Relaxed structures: Pm-3m LaCd(111) on R-3c Al2O3(0001)

3 cells of LaCd(111) on 4 of Al2O3(0001), with [1-21] along [1-210]; the film is strained by −0.7% and −0.7% in the plane and +0.7% along its normal. The learned potential PET-MAD placed the film on the substrate, for up to three pairs of terminations. DFT then relaxed up to 6 Å on each side of the interface, with the rest of the substrate held and the rest of the film rigid, and the same atoms of each slab alone.

The interface (64 Al, 18 Cd, 18 La and 96 O atoms), relaxed in r2SCAN+rVV10:
196
Lattice="9.4981 0 0 -4.7491 8.2256 0 0 0 43.2" pbc="T T F"
Al 0.001 2.742 6.84
Al 4.75 2.742 6.84
Al -2.374 6.855 6.84
Al 2.375 6.855 6.84
O 3.249 0.062 7.033
O 7.998 0.062 7.033
O 0.804 1.268 7.033
O 5.553 1.268 7.033
O 3.071 2.781 7.032
O 7.82 2.781 7.032
O 0.875 4.175 7.033
O 5.624 4.175 7.033
O -1.571 5.381 7.033
O 3.178 5.381 7.033
O 0.697 6.894 7.032
O 5.446 6.894 7.032
Al 2.375 1.37 7.916
Al 7.124 1.37 7.916
Al 0 5.483 7.916
Al 4.749 5.483 7.916
Al 0 0 8.179
Al 4.749 0 8.179
Al -2.374 4.112 8.179
Al 2.375 4.112 8.179
O 1.637 0.089 9.18
O 6.386 0.089 9.18
O 3.853 1.371 9.181
O 8.602 1.371 9.181
O 1.634 2.649 9.179
O 6.383 2.649 9.179
O -0.737 4.202 9.18
O 4.012 4.202 9.18
O 1.478 5.484 9.181
O 6.227 5.484 9.181
O -0.74 6.762 9.179
O 4.009 6.762 9.179
Al 0 2.741 10.054
Al 4.749 2.741 10.054
Al -2.375 6.854 10.054
Al 2.375 6.854 10.054
Al 2.374 1.371 10.511
Al 7.123 1.371 10.511
Al 0 5.484 10.511
Al 4.749 5.484 10.511
O 0.727 1.482 11.357
O 5.476 1.482 11.357
O -1.454 2.742 11.357
O 3.295 2.742 11.357
O 0.727 4.001 11.357
O 5.476 4.001 11.357
O -1.647 5.595 11.357
O 3.102 5.595 11.357
O -3.829 6.855 11.357
O 0.92 6.855 11.357
O -1.647 8.114 11.357
O 3.102 8.114 11.357
Al 0 0 12.195
Al 4.749 0 12.195
Al -2.375 4.113 12.195
Al 2.375 4.113 12.195
Al 0 2.742 12.678
Al 4.749 2.742 12.678
Al -2.375 6.855 12.678
Al 2.374 6.855 12.678
O 1.454 0 13.516
O 6.203 0 13.516
O -0.727 1.26 13.516
O 4.022 1.26 13.516
O 1.647 2.853 13.516
O 6.396 2.853 13.516
O -0.92 4.113 13.516
O 3.829 4.113 13.516
O -3.102 5.372 13.516
O 1.647 5.372 13.516
O -0.727 6.966 13.516
O 4.022 6.966 13.516
Al 2.374 1.371 14.354
Al 7.124 1.371 14.354
Al 0 5.484 14.354
Al 4.749 5.484 14.354
Al 0 0 14.836
Al 4.749 0 14.836
Al -2.375 4.113 14.836
Al 2.375 4.113 14.836
O 3.102 0.111 15.674
O 7.851 0.111 15.674
O 0.92 1.371 15.674
O 5.669 1.371 15.674
O 3.102 2.631 15.674
O 7.851 2.631 15.674
O 0.727 4.224 15.674
O 5.476 4.224 15.674
O -1.454 5.484 15.674
O 3.295 5.484 15.674
O 0.727 6.743 15.674
O 5.476 6.743 15.674
Al 0 2.742 16.512
Al 4.749 2.742 16.512
Al -2.375 6.855 16.512
Al 2.374 6.855 16.512
Al 2.374 1.371 16.995
Al 7.124 1.371 16.995
Al 0 5.484 16.995
Al 4.749 5.484 16.995
O -0.727 1.482 17.833
O 4.022 1.482 17.833
O 1.454 2.742 17.833
O 6.203 2.742 17.833
O -0.727 4.001 17.833
O 4.022 4.001 17.833
O -3.102 5.595 17.833
O 1.647 5.595 17.833
O -0.92 6.855 17.833
O 3.829 6.855 17.833
O -3.102 8.114 17.833
O 1.647 8.114 17.833
Al -0.015 0.028 18.684
Al 2.375 4.113 18.66
Al 7.105 4.084 18.702
Al 0.036 8.218 18.709
Al -2.38 6.854 18.992
Al 4.735 2.737 19.186
Al 0.009 2.761 19.189
Al 2.377 6.845 19.179
O 8.057 0.005 19.997
O 5.485 1.242 20.003
O 0.739 1.278 20.029
O 3.079 2.83 19.997
O 7.831 2.855 19.996
O 5.656 4.111 20.028
O 0.915 4.153 20.001
O 3.141 5.38 19.997
O 0.747 6.959 20.023
O -1.675 5.497 20.082
O -3.922 6.926 20.059
O -1.562 8.145 20.081
Al 7.122 1.371 20.97
Al 4.719 5.448 21.041
Al 2.37 1.423 21.1
Al 0.07 5.478 21.117
Al 2.378 4.117 21.218
Al 9.467 0.046 21.293
Al 4.818 0.007 21.371
Al 7.119 4.065 21.354
Al -2.299 6.86 21.423
O 3.906 1.358 22.11
O -0.771 4.161 22.113
O 6.285 5.493 22.142
O -0.707 6.812 22.134
O 1.583 0.023 22.155
O 6.411 0.072 22.207
O 8.599 1.36 22.169
O 6.361 2.663 22.204
O 1.638 2.758 22.214
O 3.917 4.186 22.18
O 1.597 5.432 22.218
O 4.075 6.826 22.17
Al -0.039 2.748 22.863
Al 4.678 2.747 22.868
Al 2.45 6.842 22.932
La -3.662 6.809 24.204
La 6.998 1.381 24.331
La 2.224 4.109 24.393
Cd 0.397 6.832 25.409
Cd 0.417 1.593 25.591
Cd 5.169 3.837 25.596
La 3.533 1.197 26.599
La -1.23 4.257 26.618
La 3.44 6.859 26.567
Cd 6.662 1.454 27.695
Cd 1.919 3.993 27.728
Cd -2.909 6.84 27.776
La 0.321 6.816 28.812
La 0.299 1.341 28.859
La 5.048 4.099 28.863
Cd 3.481 1.349 29.985
Cd -1.268 4.091 29.985
Cd 3.481 6.833 29.985
La 6.647 1.349 31.12
La 1.898 4.091 31.12
La -2.851 6.833 31.12
Cd 0.316 1.35 32.239
Cd 5.065 4.092 32.239
Cd 0.316 6.834 32.239
La 3.475 1.353 33.304
La -1.274 4.095 33.304
La 3.475 6.837 33.304
Cd 6.644 1.358 34.653
Cd 1.895 4.1 34.653
Cd -2.854 6.842 34.653
La 0.309 1.361 35.575
La 5.058 4.103 35.575
La 0.309 6.845 35.575
Cd 3.477 1.364 36.456
Cd -1.272 4.106 36.456
Cd 3.477 6.848 36.456

The strained slab of Pm-3m LaCd(111) alone (18 Cd and 18 La atoms), relaxed in r2SCAN+rVV10:
36
Lattice="9.4981 0 0 -4.7491 8.2256 0 0 0 25.6" pbc="T T F"
La 6.667 1.374 6.839
La 1.916 4.075 6.818
La -2.862 6.839 6.819
Cd 0.31 6.811 7.614
Cd 0.322 1.341 7.74
Cd 5.062 4.089 7.735
La 3.502 1.317 8.924
La -1.263 4.098 8.906
La 3.448 6.83 8.924
Cd 6.664 1.374 10.102
Cd 1.904 4.067 10.083
Cd -2.872 6.826 10.083
La 0.312 6.825 11.107
La 0.317 1.341 11.154
La 5.057 4.088 11.154
Cd 3.484 1.355 12.301
Cd -1.265 4.097 12.301
Cd 3.484 6.839 12.301
La 6.65 1.355 13.437
La 1.901 4.097 13.437
La -2.848 6.839 13.437
Cd 0.319 1.356 14.556
Cd 5.068 4.098 14.556
Cd 0.319 6.839 14.556
La 3.478 1.359 15.621
La -1.271 4.101 15.621
La 3.478 6.842 15.621
Cd 6.647 1.364 16.97
Cd 1.898 4.106 16.97
Cd -2.852 6.848 16.97
La 0.312 1.367 17.892
La 5.061 4.109 17.892
La 0.312 6.85 17.892
Cd 3.48 1.37 18.772
Cd -1.269 4.112 18.772
Cd 3.48 6.853 18.772

The interface (64 Al, 18 Cd, 18 La and 96 O atoms), relaxed in r2SCAN+rVV10:
196
Lattice="9.4981 0 0 -4.7491 8.2256 0 0 0 43.2" pbc="T T F"
Al 0.001 2.742 6.868
Al 4.75 2.742 6.868
Al -2.374 6.855 6.868
Al 2.375 6.855 6.868
O 3.249 0.062 7.06
O 7.998 0.062 7.06
O 0.804 1.268 7.06
O 5.553 1.268 7.06
O 3.071 2.781 7.06
O 7.82 2.781 7.06
O 0.875 4.175 7.06
O 5.624 4.175 7.06
O -1.571 5.381 7.06
O 3.178 5.381 7.06
O 0.697 6.894 7.06
O 5.446 6.894 7.06
Al 2.375 1.37 7.943
Al 7.124 1.37 7.943
Al 0 5.483 7.943
Al 4.749 5.483 7.943
Al 0 0 8.206
Al 4.749 0 8.206
Al -2.374 4.112 8.206
Al 2.375 4.112 8.206
O 1.637 0.089 9.207
O 6.386 0.089 9.207
O 3.853 1.371 9.208
O 8.602 1.371 9.208
O 1.634 2.649 9.206
O 6.383 2.649 9.206
O -0.737 4.202 9.207
O 4.012 4.202 9.207
O 1.478 5.484 9.208
O 6.227 5.484 9.208
O -0.74 6.762 9.206
O 4.009 6.762 9.206
Al 0 2.741 10.082
Al 4.749 2.741 10.082
Al -2.375 6.854 10.082
Al 2.375 6.854 10.082
Al 2.374 1.371 10.539
Al 7.123 1.371 10.539
Al 0 5.484 10.539
Al 4.749 5.484 10.539
O 0.727 1.482 11.384
O 5.476 1.482 11.384
O -1.454 2.742 11.384
O 3.295 2.742 11.384
O 0.727 4.001 11.384
O 5.476 4.001 11.384
O -1.647 5.595 11.384
O 3.102 5.595 11.384
O -3.829 6.855 11.384
O 0.92 6.855 11.384
O -1.647 8.114 11.384
O 3.102 8.114 11.384
Al 0 0 12.222
Al 4.749 0 12.222
Al -2.375 4.113 12.222
Al 2.375 4.113 12.222
Al 0 2.742 12.705
Al 4.749 2.742 12.705
Al -2.375 6.855 12.705
Al 2.374 6.855 12.705
O 1.454 0 13.543
O 6.203 0 13.543
O -0.727 1.26 13.543
O 4.022 1.26 13.543
O 1.647 2.853 13.543
O 6.396 2.853 13.543
O -0.92 4.113 13.543
O 3.829 4.113 13.543
O -3.102 5.372 13.543
O 1.647 5.372 13.543
O -0.727 6.966 13.543
O 4.022 6.966 13.543
Al 2.374 1.371 14.381
Al 7.124 1.371 14.381
Al 0 5.484 14.381
Al 4.749 5.484 14.381
Al 0 0 14.864
Al 4.749 0 14.864
Al -2.375 4.113 14.864
Al 2.375 4.113 14.864
O 3.102 0.111 15.702
O 7.851 0.111 15.702
O 0.92 1.371 15.702
O 5.669 1.371 15.702
O 3.102 2.631 15.702
O 7.851 2.631 15.702
O 0.727 4.224 15.702
O 5.476 4.224 15.702
O -1.454 5.484 15.702
O 3.295 5.484 15.702
O 0.727 6.743 15.702
O 5.476 6.743 15.702
Al 0 2.742 16.54
Al 4.749 2.742 16.54
Al -2.375 6.855 16.54
Al 2.374 6.855 16.54
Al 2.374 1.371 17.022
Al 7.124 1.371 17.022
Al 0 5.484 17.022
Al 4.749 5.484 17.022
O -0.727 1.482 17.86
O 4.022 1.482 17.86
O 1.454 2.742 17.86
O 6.203 2.742 17.86
O -0.727 4.001 17.86
O 4.022 4.001 17.86
O -3.102 5.595 17.86
O 1.647 5.595 17.86
O -0.92 6.855 17.86
O 3.829 6.855 17.86
O -3.102 8.114 17.86
O 1.647 8.114 17.86
Al 0.004 -0.001 18.691
Al -2.375 4.117 18.691
Al 2.375 4.113 18.675
Al -0.003 8.223 18.69
Al 4.744 2.733 19.184
Al -0.005 2.752 19.184
Al -2.374 6.855 19.191
Al 2.385 6.855 19.184
O 3.297 0.017 19.997
O 8.029 0.025 20.032
O 5.506 1.261 20.029
O 3.092 2.836 20.035
O 7.839 2.83 20.032
O 0.906 4.131 20.038
O -1.634 5.363 19.999
O 3.123 5.378 20.037
O 5.461 6.961 19.998
O 0.732 1.304 20.061
O 5.63 4.096 20.059
O 0.763 6.941 20.06
Al 2.384 1.348 21.015
Al 7.124 1.373 20.954
Al -0.026 5.491 21.018
Al 4.766 5.505 21.016
Al 2.375 4.115 21.229
Al 0.022 0.005 21.283
Al 7.111 4.133 21.282
Al -0.008 8.207 21.28
O 1.602 0.078 22.124
O 3.92 1.366 22.113
O -0.783 4.158 22.129
O 6.258 5.465 22.124
O -0.734 6.803 22.125
O 3.99 6.828 22.129
O 8.605 1.307 22.25
O 6.444 2.689 22.248
O 6.325 0.123 22.25
O 1.707 2.75 22.271
O 3.892 4.223 22.267
O 1.526 5.376 22.27
Al 0.03 2.713 22.715
Al 4.764 2.791 22.716
Al 2.332 6.846 22.717
Al -2.373 6.858 22.796
Cd 3.671 0.949 24.443
La 7.122 1.372 24.362
La 2.373 4.112 24.445
Cd -1.043 4.625 24.463
Cd 4.531 6.774 24.456
Cd 0.737 1.43 25.97
Cd 0.868 6.852 25.977
Cd 5.524 4.066 26.059
La -2.344 6.915 26.085
La 3.928 1.311 27.506
La -0.792 4.051 27.511
La 3.908 6.84 27.508
Cd 7.079 1.355 28.446
Cd 2.381 4.071 28.406
Cd -2.424 6.772 29.035
La 0.758 1.316 29.78
La 5.507 4.058 29.78
La 0.758 6.8 29.78
Cd 3.924 1.316 30.916
Cd -0.825 4.058 30.916
Cd 3.924 6.8 30.916
La 7.084 1.318 32.011
La 2.335 4.06 32.011
La -2.414 6.802 32.011
Cd 0.758 1.322 33.186
Cd 5.507 4.064 33.186
Cd 0.758 6.806 33.186
La 3.918 1.327 34.306
La -0.831 4.069 34.306
La 3.918 6.811 34.306
Cd 7.085 1.332 35.384
Cd 2.336 4.074 35.384
Cd -2.414 6.816 35.384
La 0.746 1.337 36.408
La 5.495 4.079 36.408
La 0.746 6.821 36.408

The strained slab of Pm-3m LaCd(111) alone (18 Cd and 18 La atoms), relaxed in r2SCAN+rVV10:
36
Lattice="9.4981 0 0 -4.7491 8.2256 0 0 0 25.6" pbc="T T F"
Cd 3.971 1.356 6.804
Cd -0.793 4.141 6.804
Cd 3.933 6.84 6.801
La 7.142 1.383 7.647
La 2.372 4.089 7.652
La -2.404 6.867 7.655
Cd 5.537 4.112 8.632
Cd 0.787 6.858 8.575
Cd 0.788 1.377 8.677
La 3.972 1.357 9.97
La -0.797 4.141 9.97
La 3.932 6.849 9.969
Cd 7.135 1.393 10.981
Cd 2.376 4.11 10.984
Cd -2.392 6.874 10.99
La 0.787 1.383 12.158
La 5.536 4.125 12.158
La 0.787 6.866 12.158
Cd 3.953 1.383 13.294
Cd -0.796 4.125 13.294
Cd 3.953 6.866 13.294
La 7.114 1.384 14.39
La 2.365 4.126 14.39
La -2.385 6.868 14.39
Cd 0.787 1.388 15.564
Cd 5.536 4.13 15.564
Cd 0.787 6.872 15.564
La 3.948 1.393 16.684
La -0.801 4.135 16.684
La 3.948 6.877 16.684
Cd 7.114 1.399 17.762
Cd 2.365 4.14 17.762
Cd -2.384 6.882 17.762
La 0.775 1.403 18.786
La 5.524 4.145 18.786
La 0.775 6.887 18.786
